Relaxed structures: P-31m Ta2N(10-10) on Pna21 ZnSiN2(010)

1 cell of Ta2N(10-10) on 1 of ZnSiN2(010), with [0001] along [001]; the film is strained by +1.9% and −0.9% in the plane and −0.6% along its normal. The learned potential PET-MAD placed the film on the substrate, for up to three pairs of terminations. DFT then relaxed up to 6 Å on each side of the interface, with the rest of the substrate held and the rest of the film rigid, and the same atoms of each slab alone.

The interface (33 N, 12 Si, 18 Ta and 12 Zn atoms), relaxed in r2SCAN+rVV10:
75
Lattice="5.0186 0 0 0 5.2289 0 0 0 44.8" pbc="T T F"
N 3.021 2.119 6.801
Zn 4.898 2.077 7.094
N 0.799 0.33 7.2
Si 2.425 0.675 7.307
N 3.295 4.924 8.392
Zn 2.499 3.094 8.483
Si 0.018 4.845 8.555
N 0.479 3.181 8.73
N 0.472 0.561 9.971
Si 5.011 2.239 10.128
Zn 2.509 0.447 10.172
N 3.272 2.33 10.275
N 0.766 2.91 11.526
Si 2.505 2.994 11.68
Zn 0 4.793 11.688
N 2.985 4.665 11.851
N 2.985 2.051 13.077
Si 2.506 0.38 13.244
Zn 0 2.178 13.248
N 0.771 0.291 13.408
N 3.28 4.938 14.642
Zn 2.51 3.051 14.802
Si 5.015 4.849 14.806
N 0.476 3.178 14.973
N 0.476 0.563 16.199
Zn 2.51 0.436 16.37
Si 5.015 2.235 16.366
N 3.28 2.323 16.53
N 0.771 2.906 17.764
Si 2.506 2.994 17.928
Zn 0 4.792 17.924
N 2.985 4.665 18.096
N 2.985 2.048 19.324
Si 2.499 0.376 19.49
Zn 5.016 2.185 19.488
N 0.762 0.3 19.636
N 3.272 4.913 20.88
Si 5.008 4.87 21.046
Zn 2.502 3.023 21.055
N 0.472 3.209 21.21
N 0.505 0.611 22.387
Zn 2.534 0.328 22.647
Si 5.001 2.272 22.576
N 3.257 2.227 22.769
N 0.735 2.716 24.085
Si 2.467 2.887 24.17
N 3.081 4.498 24.337
Zn 0.165 0.503 24.387
N 3.174 2.065 25.67
Ta 4.622 3.693 25.86
Ta 2.278 0.169 26.038
Ta 4.604 1.121 27.321
Ta 2.101 2.845 27.417
N 0.836 4.606 27.374
Ta 2.062 0.285 28.929
N 3.399 1.992 28.925
Ta 4.625 3.765 28.872
Ta 4.639 1.151 30.413
Ta 2.09 2.902 30.426
N 3.374 4.639 30.42
Ta 2.089 0.284 31.948
N 0.858 2.027 31.946
Ta 4.639 3.769 31.948
Ta 4.632 1.165 33.457
Ta 2.102 2.886 33.455
N 3.367 4.643 33.461
Ta 2.094 0.262 34.983
N 3.367 2.026 34.977
Ta 4.637 3.79 34.985
Ta 4.647 1.131 36.494
Ta 2.084 2.915 36.491
N 0.859 4.638 36.578
Ta 2.319 0.332 37.861
Ta 4.416 3.717 37.866
N 3.365 2.026 38.007

The strained slab of P-31m Ta2N(10-10) alone (9 N and 18 Ta atoms), relaxed in r2SCAN+rVV10:
27
Lattice="5.0186 0 0 0 5.2289 0 0 0 25.6" pbc="T T F"
N 3.322 1.989 6.77
Ta 2.235 0.328 6.887
Ta 4.408 3.649 6.887
Ta 4.605 1.109 8.219
Ta 2.038 2.869 8.22
N 0.812 4.603 8.156
Ta 2.058 0.233 9.736
Ta 4.586 3.743 9.737
N 3.322 1.988 9.776
Ta 4.593 1.121 11.272
Ta 2.052 2.856 11.272
N 3.322 4.603 11.282
Ta 2.046 0.245 12.8
N 0.815 1.988 12.798
Ta 4.596 3.73 12.8
Ta 4.589 1.126 14.309
Ta 2.059 2.847 14.307
N 3.324 4.604 14.313
Ta 2.051 0.223 15.834
N 3.323 1.987 15.829
Ta 4.594 3.751 15.837
Ta 4.604 1.092 17.346
Ta 2.041 2.876 17.342
N 0.815 4.599 17.43
Ta 2.275 0.293 18.713
Ta 4.373 3.678 18.718
N 3.322 1.987 18.859

The interface (33 N, 12 Si, 18 Ta and 12 Zn atoms), relaxed in r2SCAN+rVV10:
75
Lattice="5.0186 0 0 0 5.2289 0 0 0 44.8" pbc="T T F"
N 0.751 2.886 6.75
Zn 4.914 4.562 7.062
N 3.003 4.673 7.135
Si 2.286 3.154 7.235
N 3.003 2.047 8.322
Zn 5.012 2.131 8.428
Si 2.498 0.385 8.492
N 0.764 0.284 8.667
N 3.273 4.958 9.915
Zn 2.506 3.071 10.103
Si 5.015 4.846 10.077
N 0.473 3.169 10.224
N 0.478 0.561 11.467
Zn 2.509 0.439 11.642
Si 0 2.233 11.623
N 3.28 2.323 11.79
N 0.771 2.906 13.024
Si 2.506 2.994 13.188
Zn 0 4.792 13.184
N 2.985 4.665 13.355
N 2.985 2.051 14.581
Si 2.506 0.38 14.748
Zn 0 2.178 14.752
N 0.771 0.291 14.912
N 3.28 4.938 16.146
Zn 2.51 3.051 16.306
Si 5.015 4.849 16.31
N 0.476 3.178 16.478
N 0.476 0.563 17.703
Zn 2.51 0.436 17.874
Si 5.015 2.235 17.87
N 3.28 2.323 18.034
N 0.77 2.909 19.272
Si 2.507 2.996 19.427
Zn 0.004 4.797 19.437
N 2.986 4.667 19.598
N 2.997 2.045 20.805
Si 2.518 0.38 21
Zn 5.018 2.181 21.002
N 0.781 0.302 21.174
N 3.3 4.908 22.376
Zn 2.483 3.042 22.491
Si 0.007 4.852 22.566
N 0.491 3.185 22.735
N 0.488 0.553 24.003
N 3.231 2.169 24.073
Si 4.966 2.291 24.149
Zn 2.708 0.214 24.268
Ta 2.871 2.912 25.868
Ta 0.503 4.792 25.892
N 1.667 1.277 26.192
Ta 2.971 0.352 27.432
Ta 0.353 2.138 27.442
N 4.186 3.862 27.385
N 1.676 1.258 28.983
Ta 2.951 2.985 28.978
Ta 0.388 4.757 28.979
Ta 2.943 0.38 30.494
Ta 0.408 2.132 30.502
N 1.673 3.873 30.481
N 4.185 1.255 32.012
Ta 2.947 2.997 32.014
Ta 0.397 4.741 32.014
Ta 2.941 0.394 33.523
Ta 0.41 2.114 33.521
N 1.676 3.871 33.527
N 1.675 1.254 35.043
Ta 0.403 4.72 35.048
Ta 2.945 3.018 35.051
Ta 2.955 0.359 36.56
Ta 0.392 2.143 36.556
N 4.186 3.866 36.644
Ta 2.724 2.945 37.932
Ta 0.627 4.789 37.927
N 1.674 1.255 38.073
